Relaxed structures: TaNbCo4

In TaNbCo4, every Co atom was replaced by Ni, Ru or Pt. Each began in the structure of TaNbCo4, and the atoms and the lattice relaxed within its symmetry.

TaNbNi4 (P-3m1), relaxed in PBEsol:
{"group": "P-3m1", "cell": {"a": 4.738, "c": 7.709}, "sites": [["Nb", "2d", "1/3", "2/3", 0.4486], ["Ni", "1a", 0, 0, 0], ["Ni", "1b", 0, 0, 0.5], ["Ni", "6i", 0.1687, 0.3373, 0.7527], ["Ta", "2d", "1/3", "2/3", 0.0625]]}

TaNbNi4 (P-3m1), relaxed in HSE06:
{"group": "P-3m1", "cell": {"a": 4.749, "c": 7.753}, "sites": [["Nb", "2d", "1/3", "2/3", 0.4615], ["Ni", "1a", 0, 0, 0], ["Ni", "1b", 0, 0, 0.5], ["Ni", "6i", 0.1687, 0.3375, 0.7562], ["Ta", "2d", "1/3", "2/3", 0.0695]]}

TaNbRu4 (P-3m1), unstable to distortion according to a learned potential, relaxed in PBEsol:
{"group": "P-3m1", "cell": {"a": 5.054, "c": 8.179}, "sites": [["Nb", "2d", "1/3", "2/3", 0.4304], ["Ru", "1a", 0, 0, 0], ["Ru", "1b", 0, 0, 0.5], ["Ru", "6i", 0.1727, 0.3455, 0.7504], ["Ta", "2d", "1/3", "2/3", 0.0672]]}

TaNbRu4 (P-3m1), unstable to distortion according to a learned potential, relaxed in HSE06:
{"group": "P-3m1", "cell": {"a": 5.051, "c": 8.183}, "sites": [["Nb", "2d", "1/3", "2/3", 0.428], ["Ru", "1a", 0, 0, 0], ["Ru", "1b", 0, 0, 0.5], ["Ru", "6i", 0.1736, 0.3471, 0.7503], ["Ta", "2d", "1/3", "2/3", 0.0693]]}

TaNbPt4 (P-3m1), unstable to distortion according to a learned potential, relaxed in PBEsol:
{"group": "P-3m1", "cell": {"a": 5.175, "c": 8.392}, "sites": [["Nb", "2d", "1/3", "2/3", 0.4442], ["Pt", "1a", 0, 0, 0], ["Pt", "1b", 0, 0, 0.5], ["Pt", "6i", 0.1698, 0.3396, 0.751], ["Ta", "2d", "1/3", "2/3", 0.0625]]}

TaNbPt4 (P-3m1), unstable to distortion according to a learned potential, relaxed in HSE06:
{"group": "P-3m1", "cell": {"a": 5.182, "c": 8.421}, "sites": [["Nb", "2d", "1/3", "2/3", 0.4502], ["Pt", "1a", 0, 0, 0], ["Pt", "1b", 0, 0, 0.5], ["Pt", "6i", 0.1695, 0.339, 0.7516], ["Ta", "2d", "1/3", "2/3", 0.0689]]}

TaNbRu4 (P-3m1), held on the lattice of TaNbCo4, relaxed in r2SCAN:
{"group": "P-3m1", "cell": {"a": 4.785, "c": 7.846}, "sites": [["Nb", "2d", "1/3", "2/3", 0.4327], ["Ru", "1a", 0, 0, 0], ["Ru", "1b", 0, 0, 0.5], ["Ru", "6i", 0.1719, 0.3439, 0.7501], ["Ta", "2d", "1/3", "2/3", 0.0663]]}

TaNbRu4 (P-3m1), held on the lattice of TaNbCo4, relaxed in PBEsol:
{"group": "P-3m1", "cell": {"a": 4.705, "c": 7.655}, "sites": [["Nb", "2d", "1/3", "2/3", 0.4333], ["Ru", "1a", 0, 0, 0], ["Ru", "1b", 0, 0, 0.5], ["Ru", "6i", 0.1721, 0.3442, 0.7499], ["Ta", "2d", "1/3", "2/3", 0.066]]}

TaNbRu4 (P-3m1), held on the lattice of TaNbCo4, relaxed in HSE06:
{"group": "P-3m1", "cell": {"a": 4.786, "c": 8.182}, "sites": [["Nb", "2d", "1/3", "2/3", 0.4293], ["Ru", "1a", 0, 0, 0], ["Ru", "1b", 0, 0, 0.5], ["Ru", "6i", 0.1713, 0.3426, 0.75], ["Ta", "2d", "1/3", "2/3", 0.0693]]}
